Relaxed structures from a DFT study of these cases:
- MoO2Cl2 adsorbed on a full inhibitor layer of dichlorodimethylsilane (bound by SiMe2Cl2 + H* → SiC2H6Cl* + HCl; 2.8 per nm²) on amorphous SiO2 with 4.1 OH per nm²
- the reaction O-H* + MoO2Cl2 → O-MoO2Cl* + HCl at a full inhibitor layer of dichlorodimethylsilane (bound by SiMe2Cl2 + H* → SiC2H6Cl* + HCl; 2.8 per nm²) on amorphous SiO2 with 4.1 OH per nm²
- the reaction O-[C2H6ClSi]* + MoO2Cl2 → O-MoOCl2(O[C2H6ClSi])* at a full inhibitor layer of dichlorodimethylsilane (bound by SiMe2Cl2 + H* → SiC2H6Cl* + HCl; 2.8 per nm²) on amorphous SiO2 with 4.1 OH per nm²
- MoO2Cl2 adsorbed on a full inhibitor layer of dichlorodimethylsilane (bound by SiMe2Cl2 + H* → SiC2H6Cl* + HCl; 2.8 per nm²), less one molecule per cell, on amorphous SiO2 with 4.1 OH per nm²
- the reaction O-H* + MoO2Cl2 → O-MoO2Cl* + HCl at a full inhibitor layer of dichlorodimethylsilane (bound by SiMe2Cl2 + H* → SiC2H6Cl* + HCl; 2.8 per nm²), less one molecule per cell, on amorphous SiO2 with 4.1 OH per nm²
- the reaction O-[C2H6ClSi]* + MoO2Cl2 → O-MoOCl2(O[C2H6ClSi])* at a full inhibitor layer of dichlorodimethylsilane (bound by SiMe2Cl2 + H* → SiC2H6Cl* + HCl; 2.8 per nm²), less one molecule per cell, on amorphous SiO2 with 4.1 OH per nm²

They can include metastable forms and reference structures, such as a clean host or a free molecule. Learned potentials proposed many of the starting structures, and made any amorphous part.

A slab (C8Cl4H32O60Si33), relaxed in r2SCAN+rVV10 with the first 34 atoms held:
137
Lattice="12.0481 0 0 -0.1842 12.0409 0 0 0 27.5" pbc="T T F"
H 6.495 8.504 6
H 1.397 2.37 6.221
H 5.891 4.253 6.189
H 11.44 11.547 6.235
O 0.269 11.591 6.618
O 0.771 2.226 6.933
O 8.161 3.645 7.092
H 10.633 4.226 7.212
Si 6.606 3.958 7.436
Si 6.571 8.685 7.449
Si 0.771 0.764 7.654
O 7.192 10.182 7.743
H 2.94 4.14 7.884
Si 9.444 3.98 8.027
O 5.941 2.668 8.148
O 7.549 7.546 8.092
O 5.076 8.57 8.086
O 2.237 0.405 8.21
O 6.488 5.182 8.481
O 9.145 0.083 8.704
O 11.695 0.874 8.784
O 9.067 5.368 8.81
O 3.884 10.753 8.875
O 9.703 2.679 8.951
Si 7.654 6.183 8.968
Si 7.948 10.878 9
Si 3.326 0.06 9.347
Si 10.2 1.178 9.301
Si 4.285 9.267 9.312
O 8.806 9.659 9.647
O 2.968 8.441 9.835
O 6.863 11.426 10.101
O 5.329 9.28 10.562
O 2.308 11.819 10.685
Si 3.015 4.309 9.327
O 3.039 5.902 9.473
O 4.472 1.162 9.662
Si 5.357 2.517 9.658
O 4.372 3.741 9.991
O 1.79 3.629 10.141
O 7.303 6.473 10.51
Si 2.857 7.029 10.584
O 6.541 2.653 10.764
O 10.344 1.093 10.905
Si 9.2 9.482 11.215
O 1.403 6.792 11.273
O 11.733 3.284 11.537
O 10.674 10.047 11.477
O 4.122 7.052 11.612
Si 1.302 3.332 11.657
O 9.022 7.967 11.734
Si 7.115 11.487 11.724
O 9.048 3.187 11.763
Si 10.457 2.367 11.9
Si 7.674 7.086 11.949
Si 4.977 8.415 11.935
O 7.936 0.885 12.015
Si 7.6 2.458 11.97
Si 1.999 0.319 12.119
O 8.189 10.364 12.102
O 1.985 1.953 12.194
O 0.295 11.894 12.309
O 6.419 7.961 12.517
O 1.688 4.586 12.644
Si 1.149 6.125 12.733
Si 11.423 10.664 12.765
O 5.94 11.288 12.826
O 4.001 9.295 12.872
O 7.985 5.896 12.985
O 2.721 11.625 13.234
O 11.671 6.112 13.313
O 0.287 9.425 13.263
O 10.732 1.894 13.417
O 7.057 2.83 13.447
H 4.924 4.825 13.671
O 1.892 7.188 13.725
O 10.404 11.3 13.877
Si 3.344 10.311 13.953
H 10.021 3.938 14.304
Si 1.124 8.517 14.309
Si 10.259 0.752 14.473
Si 8.509 5.649 14.491
Si 5.906 11.394 14.472
O 8.697 1.055 14.713
O 9.178 4.177 14.702
C 4.691 4.593 14.713
Si 7.346 1.952 14.81
Si 11.243 6.548 14.844
O 9.643 6.766 14.849
O 6.123 0.9 14.911
H 4.829 3.524 14.872
H 3.635 4.827 14.873
O 2.262 9.507 14.871
O 4.486 10.81 14.955
O 7.059 10.557 15.236
O -0.014 7.9 15.293
O 7.294 5.71 15.533
Cl 4.969 7.559 15.627
O 11.064 0.984 15.847
O 11.672 5.355 15.839
Si 5.688 5.622 15.875
Cl 1.963 0.837 16.147
H 11.469 10.121 16.065
O 7.25 2.836 16.156
H 8 3.424 16.291
H 9.234 8.834 16.487
H 7.78 7.87 16.733
Si 7.282 10.269 16.847
Si 0.091 0.343 16.904
C 11.795 10.552 17.01
C 8.312 8.762 17.065
H 10.221 3.101 17.298
H 1.605 3.56 17.267
H 0.687 10.079 17.298
Si 11.71 5.064 17.454
H 5.001 9.553 17.49
H 2.063 5.24 17.57
H 9.346 4.597 17.708
C 5.513 5.209 17.664
H 5.215 11.297 17.68
Cl 8.394 11.845 17.65
C 1.358 4.452 17.846
C 5.7 10.326 17.803
H 11.038 10.297 17.756
C 10.253 4.014 17.897
H 5.881 4.2 17.855
H 4.466 5.257 17.97
H 8.581 8.637 18.116
H 6.076 5.915 18.278
Cl 11.451 6.866 18.447
C 11.992 1.12 18.572
H 0.208 2.174 18.58
H 1.493 4.234 18.906
H 5.925 10.196 18.864
H 10.975 1.007 18.954
H 10.254 3.739 18.952
H 0.622 0.599 19.253

A slab (C8Cl6H32MoO62Si33), relaxed in r2SCAN+rVV10 with the first 34 atoms held:
142
Lattice="12.0481 0 0 -0.1842 12.0409 0 0 0 30" pbc="T T F"
H 6.495 8.504 6
H 1.397 2.37 6.221
H 5.891 4.253 6.189
H 11.44 11.547 6.236
O 0.269 11.591 6.618
O 0.771 2.226 6.933
O 8.161 3.645 7.092
H 10.633 4.226 7.212
Si 6.606 3.958 7.436
Si 6.571 8.685 7.449
Si 0.771 0.764 7.654
O 7.192 10.182 7.744
H 2.94 4.14 7.884
Si 9.444 3.98 8.027
O 5.941 2.668 8.148
O 7.549 7.546 8.092
O 5.076 8.57 8.086
O 2.237 0.405 8.21
O 6.488 5.182 8.481
O 9.145 0.083 8.704
O 11.695 0.874 8.784
O 9.067 5.368 8.81
O 3.884 10.753 8.875
O 9.703 2.679 8.951
Si 7.654 6.183 8.968
Si 7.948 10.878 9.001
Si 3.326 0.06 9.346
Si 10.2 1.178 9.301
Si 4.285 9.267 9.312
O 8.806 9.659 9.647
O 2.968 8.441 9.835
O 6.863 11.426 10.101
O 5.329 9.28 10.562
O 2.308 11.819 10.685
Si 3.004 4.303 9.329
O 2.987 5.892 9.511
O 4.471 1.166 9.663
Si 5.357 2.521 9.661
O 4.37 3.747 9.988
O 1.783 3.583 10.118
O 7.3 6.47 10.51
Si 2.834 7.041 10.606
O 6.539 2.659 10.772
O 10.349 1.086 10.903
Si 9.207 9.478 11.21
O 1.381 6.841 11.316
O 11.732 3.282 11.55
O 10.691 10.019 11.456
Si 1.303 3.326 11.644
O 4.109 7.062 11.622
O 9.021 7.964 11.729
Si 7.123 11.486 11.723
O 9.061 3.182 11.763
Si 10.464 2.353 11.907
Si 7.672 7.087 11.946
Si 4.972 8.422 11.939
O 7.942 0.884 12.011
Si 7.61 2.458 11.971
Si 1.993 0.32 12.117
O 8.203 10.367 12.097
O 1.98 1.952 12.199
O 0.29 11.885 12.295
O 6.417 7.961 12.512
O 1.71 4.602 12.59
Si 11.435 10.641 12.746
Si 1.156 6.124 12.761
O 5.951 11.284 12.829
O 3.998 9.315 12.867
O 7.996 5.9 12.983
O 0.318 9.411 13.238
O 2.706 11.639 13.246
O 10.736 1.866 13.42
O 11.697 6.064 13.403
O 7.096 2.829 13.457
H 5.169 4.921 13.507
O 1.897 7.176 13.767
O 10.394 11.259 13.843
Si 3.341 10.326 13.955
H 10.011 3.929 14.24
Si 1.14 8.526 14.316
Si 10.274 0.706 14.465
C 4.782 4.707 14.506
H 3.734 5.01 14.527
Si 8.527 5.668 14.488
Si 5.908 11.399 14.474
O 8.718 1.032 14.726
H 4.829 3.631 14.675
O 9.227 4.214 14.716
Si 7.374 1.945 14.819
O 9.639 6.81 14.849
O 6.143 0.905 14.91
Si 11.233 6.591 14.895
O 2.272 9.514 14.877
O 4.479 10.838 14.951
O -0.022 7.953 15.304
O 7.037 10.545 15.255
O 7.322 5.722 15.539
Cl 1.563 3.571 15.616
Cl 5.041 7.63 15.554
O 11.116 0.87 15.819
Si 5.692 5.671 15.786
O 11.597 5.5 16.042
O 7.275 2.841 16.156
H 7.969 3.499 16.254
H 11.253 9.97 16.393
H 9.13 8.82 16.538
Cl 1.937 0.371 16.551
H 7.672 7.878 16.839
Si 7.186 10.271 16.877
O 2.02 6.394 17.006
Si 11.981 0.234 17.056
C 8.221 8.772 17.137
Mo 0.987 5.111 17.217
C 11.455 10.483 17.334
H 4.89 9.537 17.464
C 5.423 5.218 17.551
H 9.016 5.323 17.624
H 5.678 4.17 17.717
H 5.089 11.282 17.661
Cl 8.227 11.893 17.69
H 4.384 5.374 17.841
H 0.269 9.998 17.796
C 5.578 10.315 17.79
H 9.53 3.66 17.992
H 10.587 10.349 17.98
H 6.049 5.844 18.192
H 8.503 8.675 18.187
H 11.818 2.339 18.302
C 9.222 4.615 18.43
C 11.669 1.286 18.544
O 11.91 5.525 18.631
Cl 2.189 3.782 18.695
H 10.641 1.145 18.885
H 5.784 10.183 18.855
H 8.296 4.45 18.984
H 0.302 1.037 19.359
Si 10.546 5.271 19.539
Cl 9.995 7.128 20.234
H 11.326 3.218 20.629
C 10.99 4.199 20.971
H 10.123 4.061 21.62
H 11.79 4.652 21.557

A slab (C8Cl6H32MoO62Si33), relaxed in r2SCAN+rVV10 with the first 34 atoms held:
142
Lattice="12.0481 0 0 -0.1842 12.0409 0 0 0 30" pbc="T T F"
H 6.495 8.504 6
H 1.397 2.37 6.221
H 5.891 4.253 6.189
H 11.44 11.547 6.236
O 0.269 11.591 6.618
O 0.771 2.226 6.933
O 8.161 3.645 7.092
H 10.633 4.226 7.212
Si 6.606 3.958 7.436
Si 6.571 8.685 7.449
Si 0.771 0.764 7.654
O 7.192 10.182 7.744
H 2.94 4.14 7.884
Si 9.444 3.98 8.027
O 5.941 2.668 8.148
O 7.549 7.546 8.092
O 5.076 8.57 8.086
O 2.237 0.405 8.21
O 6.488 5.182 8.481
O 9.145 0.083 8.704
O 11.695 0.874 8.784
O 9.067 5.368 8.81
O 3.884 10.753 8.875
O 9.703 2.679 8.951
Si 7.654 6.183 8.968
Si 7.948 10.878 9.001
Si 3.326 0.06 9.346
Si 10.2 1.178 9.301
Si 4.285 9.267 9.312
O 8.806 9.659 9.647
O 2.968 8.441 9.835
O 6.863 11.426 10.101
O 5.329 9.28 10.562
O 2.308 11.819 10.685
Si 3.007 4.313 9.33
O 2.999 5.903 9.504
O 4.47 1.167 9.663
Si 5.356 2.522 9.659
O 4.371 3.75 9.986
O 1.788 3.615 10.138
O 7.308 6.473 10.512
Si 2.839 7.041 10.61
O 6.541 2.664 10.766
O 10.35 1.089 10.903
Si 9.212 9.486 11.21
O 1.396 6.819 11.333
O 11.74 3.284 11.549
O 10.693 10.042 11.45
O 4.116 7.063 11.624
O 9.064 3.191 11.749
Si 1.311 3.335 11.661
O 9.03 7.972 11.731
Si 7.125 11.489 11.722
Si 10.467 2.361 11.898
Si 7.682 7.092 11.947
Si 4.978 8.423 11.94
O 7.942 0.89 12.002
Si 7.614 2.464 11.96
Si 2.006 0.329 12.118
O 8.208 10.374 12.098
O 2.001 1.961 12.198
O 0.298 11.913 12.299
O 6.424 7.964 12.513
O 1.7 4.593 12.641
Si 11.444 10.663 12.737
Si 1.16 6.124 12.789
O 5.956 11.283 12.829
O 4.003 9.311 12.872
O 8.006 5.905 12.985
O 0.344 9.436 13.202
O 2.73 11.644 13.234
O 10.723 1.883 13.415
O 7.104 2.84 13.445
H 5.329 4.945 13.415
O 11.7 6.068 13.429
O 1.892 7.192 13.786
O 10.407 11.274 13.845
Si 3.352 10.331 13.956
H 9.966 3.912 14.194
H 3.812 5.113 14.299
Si 1.137 8.555 14.305
C 4.839 4.757 14.372
Si 10.264 0.72 14.458
H 4.815 3.679 14.542
Si 8.527 5.677 14.495
Si 5.916 11.404 14.474
O 8.704 1.033 14.71
O 9.235 4.229 14.732
Si 7.363 1.95 14.805
O 6.128 0.916 14.892
Si 11.228 6.626 14.906
O 9.632 6.823 14.856
O 2.269 9.536 14.877
O 4.494 10.828 14.955
O -0.055 8.015 15.273
O 7.062 10.576 15.256
O 7.319 5.738 15.545
Cl 5.028 7.633 15.584
Si 5.681 5.665 15.739
O 11.086 0.916 15.816
O 7.261 2.842 16.142
Cl 1.972 4.079 16.124
O 11.62 5.586 16.097
Cl 1.974 0.597 16.255
H 7.973 3.478 16.263
H 9.242 8.923 16.497
H 11.508 10.045 16.465
H 7.815 7.921 16.767
Si 7.261 10.302 16.873
Si 0.049 0.376 16.981
C 8.333 8.824 17.093
O 1.64 6.961 17.417
C 11.672 10.63 17.37
C 5.343 5.136 17.471
Mo 0.826 5.519 17.515
H 4.984 9.537 17.489
H 5.583 4.08 17.604
H 8.701 5.1 17.67
H 4.294 5.287 17.725
H 5.169 11.283 17.699
Cl 8.306 11.924 17.682
C 5.669 10.319 17.813
H 9.557 3.558 17.904
H 0.506 10.226 17.871
H 10.804 10.493 18.017
H 12.003 2.529 18.137
H 8.617 8.706 18.14
H 5.946 5.728 18.164
C 11.883 1.488 18.442
C 9.045 4.379 18.415
O 11.49 5.766 18.721
H 10.882 1.355 18.861
H 8.17 3.97 18.924
H 5.89 10.179 18.874
H 0.574 1.286 19.218
Cl 1.964 4.436 19.237
Si 10.195 5.206 19.598
Cl 9.285 6.879 20.376
H 11.33 3.28 20.609
C 10.811 4.162 20.986
H 9.971 3.836 21.602
H 11.503 4.724 21.615

A slab (C6Cl5H27MoO62Si32), relaxed in r2SCAN+rVV10 with the first 34 atoms held:
133
Lattice="12.0481 0 0 -0.1842 12.0409 0 0 0 27.5" pbc="T T F"
H 6.495 8.504 6
H 1.397 2.37 6.221
H 5.891 4.253 6.189
H 11.44 11.547 6.235
O 0.269 11.591 6.618
O 0.771 2.226 6.933
O 8.161 3.645 7.092
H 10.633 4.226 7.212
Si 6.606 3.958 7.436
Si 6.571 8.685 7.449
Si 0.771 0.764 7.654
O 7.192 10.182 7.743
H 2.94 4.14 7.884
Si 9.444 3.98 8.027
O 5.941 2.668 8.148
O 7.549 7.546 8.092
O 5.076 8.57 8.086
O 2.237 0.405 8.21
O 6.488 5.182 8.481
O 9.145 0.083 8.704
O 11.695 0.874 8.784
O 9.067 5.368 8.81
O 3.884 10.753 8.875
O 9.703 2.679 8.951
Si 7.654 6.183 8.968
Si 7.948 10.878 9
Si 3.326 0.06 9.347
Si 10.2 1.178 9.301
Si 4.285 9.267 9.312
O 8.806 9.659 9.647
O 2.968 8.441 9.835
O 6.863 11.426 10.101
O 5.329 9.28 10.562
O 2.308 11.819 10.685
Si 3.006 4.308 9.328
O 3.029 5.902 9.469
O 4.472 1.162 9.663
Si 5.352 2.52 9.654
O 4.364 3.741 9.99
O 1.784 3.629 10.149
O 7.306 6.469 10.512
Si 2.862 7.028 10.583
O 6.544 2.668 10.747
O 10.353 1.104 10.906
Si 9.207 9.479 11.212
O 1.416 6.798 11.287
O 10.694 10.016 11.465
O 11.736 3.294 11.567
O 4.135 7.044 11.601
Si 1.305 3.331 11.669
O 9.02 7.967 11.736
Si 7.12 11.493 11.722
O 9.052 3.19 11.753
Si 10.459 2.376 11.914
Si 4.986 8.407 11.931
O 7.924 0.9 12.006
Si 7.602 2.476 11.951
Si 7.679 7.078 11.952
Si 2.004 0.304 12.127
O 8.207 10.379 12.095
O 1.974 1.938 12.189
O 0.316 11.836 12.346
O 6.426 7.958 12.518
O 1.707 4.587 12.651
Si 1.174 6.129 12.747
Si 11.419 10.618 12.776
O 5.953 11.286 12.833
O 4.012 9.281 12.874
O 7.99 5.894 12.993
O 2.75 11.618 13.232
O 11.694 6.124 13.32
O 0.23 9.366 13.324
O 10.741 1.837 13.411
O 7.042 2.872 13.418
H 4.919 4.874 13.696
O 1.91 7.192 13.746
O 10.352 11.265 13.836
Si 3.361 10.298 13.951
Si 10.17 0.705 14.398
Si 1.123 8.502 14.361
Si 8.522 5.651 14.496
Si 5.898 11.428 14.475
O 9.209 4.176 14.628
O 8.623 1.046 14.656
C 4.685 4.655 14.741
Si 7.296 1.987 14.775
O 6.064 0.947 14.878
H 4.804 3.585 14.909
H 3.634 4.908 14.902
Si 11.259 6.518 14.851
O 9.662 6.761 14.868
O 2.267 9.514 14.869
H 10.093 4.125 15.015
O 4.5 10.797 14.96
O 7.08 10.653 15.263
O 0.039 7.822 15.375
Cl 1.61 1.548 15.491
O 7.303 5.755 15.535
Cl 5.002 7.619 15.662
O 11.611 5.261 15.82
O 10.869 0.864 15.891
Si 5.703 5.674 15.897
O 7.237 2.862 16.126
H 7.975 3.466 16.255
H 9.486 9.196 16.44
O -0.096 10.574 16.367
H 10.191 0.798 16.595
H 8.143 8.063 16.663
Mo 0.695 -0.001 16.947
Si 7.376 10.376 16.857
C 8.58 8.998 17.018
H 1.667 3.652 17.315
Si 11.704 5.06 17.458
H 5.175 9.479 17.553
Cl 8.499 0.026 17.708
C 5.54 5.247 17.684
H 2.049 5.345 17.661
H 5.299 11.223 17.808
Cl 10.336 3.557 17.881
H 5.897 4.23 17.862
C 1.363 4.525 17.893
C 5.841 10.278 17.874
Cl 2.485 11.443 17.876
H 4.499 5.308 18.005
H 10.104 6.821 18.045
H 11.759 7.44 18.086
H 8.864 8.884 18.066
O 11.852 0.485 18.29
H 6.124 5.936 18.298
C 11.13 6.581 18.332
H 6.112 10.123 18.92
H 1.455 4.292 18.954
H 11.15 6.431 19.413

A slab (C6Cl5H27MoO62Si32), relaxed in r2SCAN+rVV10 with the first 34 atoms held:
133
Lattice="12.0481 0 0 -0.1842 12.0409 0 0 0 27.5" pbc="T T F"
H 6.495 8.504 6
H 1.397 2.37 6.221
H 5.891 4.253 6.189
H 11.44 11.547 6.235
O 0.269 11.591 6.618
O 0.771 2.226 6.933
O 8.161 3.645 7.092
H 10.633 4.226 7.212
Si 6.606 3.958 7.436
Si 6.571 8.685 7.449
Si 0.771 0.764 7.654
O 7.192 10.182 7.743
H 2.94 4.14 7.884
Si 9.444 3.98 8.027
O 5.941 2.668 8.148
O 7.549 7.546 8.092
O 5.076 8.57 8.086
O 2.237 0.405 8.21
O 6.488 5.182 8.481
O 9.145 0.083 8.704
O 11.695 0.874 8.784
O 9.067 5.368 8.81
O 3.884 10.753 8.875
O 9.703 2.679 8.951
Si 7.654 6.183 8.968
Si 7.948 10.878 9
Si 3.326 0.06 9.347
Si 10.2 1.178 9.301
Si 4.285 9.267 9.312
O 8.806 9.659 9.647
O 2.968 8.441 9.835
O 6.863 11.426 10.101
O 5.329 9.28 10.562
O 2.308 11.819 10.685
Si 3.012 4.304 9.328
O 3.046 5.898 9.459
O 4.474 1.16 9.662
Si 5.356 2.516 9.655
O 4.369 3.736 9.993
O 1.79 3.627 10.151
O 7.301 6.471 10.51
Si 2.87 7.024 10.572
O 6.547 2.656 10.751
O 10.35 1.098 10.907
Si 9.204 9.475 11.212
O 1.417 6.79 11.257
O 10.685 10.023 11.466
O 11.734 3.282 11.562
O 4.137 7.041 11.597
Si 1.302 3.325 11.669
O 9.021 7.961 11.735
Si 7.115 11.483 11.724
O 9.051 3.177 11.763
Si 10.46 2.365 11.921
Si 7.676 7.077 11.949
Si 4.984 8.405 11.93
O 7.923 0.887 12.02
Si 7.601 2.463 11.958
Si 2.004 0.302 12.13
O 8.197 10.366 12.097
O 1.972 1.937 12.202
O 0.316 11.835 12.34
O 6.425 7.958 12.516
O 1.69 4.588 12.648
Si 1.159 6.132 12.715
Si 11.416 10.621 12.775
O 5.945 11.276 12.834
O 4.008 9.275 12.873
O 7.98 5.884 12.982
O 2.76 11.615 13.222
O 11.669 6.151 13.256
O 0.224 9.362 13.311
O 10.749 1.835 13.422
O 7.037 2.856 13.425
H 4.973 4.86 13.626
O 1.9 7.183 13.721
O 10.354 11.268 13.841
Si 3.353 10.294 13.948
Si 1.113 8.49 14.342
Si 10.182 0.703 14.417
Si 8.51 5.632 14.484
Si 5.894 11.408 14.477
O 9.195 4.156 14.608
O 8.638 1.052 14.683
C 4.688 4.659 14.662
Si 7.298 1.976 14.786
H 4.778 3.588 14.845
H 3.637 4.938 14.769
Si 11.25 6.506 14.8
O 6.075 0.925 14.888
O 9.655 6.736 14.857
O 2.256 9.501 14.858
H 10.085 4.117 14.981
O 4.49 10.788 14.963
O 0.032 7.795 15.349
O 7.071 10.619 15.258
O 1.416 0.574 15.495
O 7.29 5.734 15.521
Cl 5.002 7.617 15.606
O 11.637 5.216 15.708
Si 5.681 5.668 15.847
O 10.893 0.855 15.913
O 7.218 2.857 16.133
H 7.935 3.489 16.255
O 11.8 10.42 16.271
H 9.466 9.146 16.421
H 10.216 0.885 16.616
H 1.259 2.977 16.638
H 8.124 8.012 16.638
Mo 0.54 11.807 16.808
Si 7.36 10.323 16.851
C 8.563 8.943 17.002
H 2.222 4.377 17.103
Si 11.907 4.873 17.297
C 1.341 3.785 17.367
C 5.469 5.244 17.63
H 5.176 9.392 17.55
Cl 8.286 12.014 17.709
H 5.749 4.206 17.814
H 5.258 11.141 17.788
Cl 10.194 3.853 17.895
H 4.432 5.387 17.939
C 5.823 10.209 17.863
Cl 2.333 10.991 17.918
H 0.852 6.994 18.027
H 8.849 8.812 18.048
H 6.094 5.891 18.248
H 11.142 7.045 18.167
C -0.028 6.411 18.309
H 1.5 3.352 18.355
Cl 11.893 0.822 18.657
H 6.096 10.069 18.912
H 0.045 6.163 19.369

A slab (C6Cl3H27O60Si32), relaxed in r2SCAN+rVV10 with the first 34 atoms held:
128
Lattice="12.0481 0 0 -0.1842 12.0409 0 0 0 27.5" pbc="T T F"
H 6.495 8.504 6
H 1.397 2.37 6.221
H 5.891 4.253 6.189
H 11.44 11.547 6.235
O 0.269 11.591 6.618
O 0.771 2.226 6.933
O 8.161 3.645 7.092
H 10.633 4.226 7.212
Si 6.606 3.958 7.436
Si 6.571 8.685 7.449
Si 0.771 0.764 7.654
O 7.192 10.182 7.743
H 2.94 4.14 7.884
Si 9.444 3.98 8.027
O 5.941 2.668 8.148
O 7.549 7.546 8.092
O 5.076 8.57 8.086
O 2.237 0.405 8.21
O 6.488 5.182 8.481
O 9.145 0.083 8.704
O 11.695 0.874 8.784
O 9.067 5.368 8.81
O 3.884 10.753 8.875
O 9.703 2.679 8.951
Si 7.654 6.183 8.968
Si 7.948 10.878 9
Si 3.326 0.06 9.347
Si 10.2 1.178 9.301
Si 4.285 9.267 9.312
O 8.806 9.659 9.647
O 2.968 8.441 9.835
O 6.863 11.426 10.101
O 5.329 9.28 10.562
O 2.308 11.819 10.685
Si 3.015 4.306 9.327
O 3.048 5.901 9.464
O 4.472 1.161 9.661
Si 5.357 2.516 9.657
O 4.37 3.739 9.991
O 1.792 3.631 10.148
O 7.299 6.467 10.513
Si 2.867 7.026 10.575
O 6.536 2.653 10.764
O 10.342 1.095 10.902
Si 9.201 9.472 11.212
O 1.412 6.797 11.256
O 11.717 3.293 11.523
O 10.685 10.006 11.47
O 4.127 7.05 11.607
O 9.041 3.183 11.75
Si 1.282 3.331 11.656
O 9.012 7.959 11.734
Si 7.118 11.484 11.723
Si 10.45 2.371 11.904
Si 4.977 8.415 11.934
O 7.924 0.885 12.019
Si 7.598 2.46 11.967
Si 7.67 7.075 11.954
Si 1.985 0.305 12.121
O 8.195 10.363 12.096
O 1.948 1.941 12.198
O 0.299 11.836 12.317
O 6.414 7.954 12.523
O 1.66 4.59 12.646
Si 1.142 6.138 12.711
Si 11.403 10.626 12.777
O 5.942 11.273 12.827
O 3.992 9.294 12.866
O 7.986 5.893 12.997
O 11.654 6.189 13.252
O 0.232 9.379 13.323
O 2.711 11.632 13.256
O 10.757 1.849 13.392
O 7.056 2.841 13.443
H 5.008 4.986 13.525
O 1.894 7.179 13.725
O 10.354 11.27 13.845
Si 3.34 10.304 13.954
Si 1.117 8.491 14.341
Si 10.246 0.73 14.44
C 4.708 4.712 14.538
Si 8.508 5.63 14.501
Si 5.906 11.398 14.47
O 9.184 4.152 14.634
H 3.65 4.961 14.642
O 8.682 1.04 14.692
H 4.822 3.633 14.651
Si 7.345 1.954 14.799
Si 11.256 6.512 14.811
O 6.113 0.907 14.899
H 10.098 4.101 14.942
O 9.66 6.723 14.889
O 2.255 9.5 14.873
O 4.488 10.802 14.955
O 7.073 10.58 15.239
O 0.023 7.821 15.358
O 7.276 5.737 15.524
O 11.681 5.204 15.67
Cl 4.977 7.616 15.668
O 11.113 0.959 15.788
Si 5.661 5.655 15.807
O 7.246 2.831 16.149
H 0.917 2.533 16.311
H 7.986 3.43 16.296
H 9.315 8.892 16.436
H 2.224 3.717 16.52
H 10.696 0.654 16.602
H 7.875 7.899 16.666
Si 7.355 10.291 16.834
C 1.306 3.319 16.961
C 8.398 8.788 17.017
Si 0.06 4.657 17.163
H 5.088 9.606 17.533
C 5.386 5.129 17.555
Cl 8.507 11.856 17.64
H 5.677 4.086 17.684
H 5.336 11.345 17.74
H 4.333 5.237 17.826
H 1.469 6.553 17.806
C 5.807 10.365 17.84
H 1.558 2.87 17.923
Cl 10.366 3.844 17.956
H 8.669 8.647 18.065
H 5.974 5.745 18.237
C 0.584 6.07 18.228
H 11.845 6.823 18.304
H 6.052 10.217 18.894
H 0.827 5.729 19.235
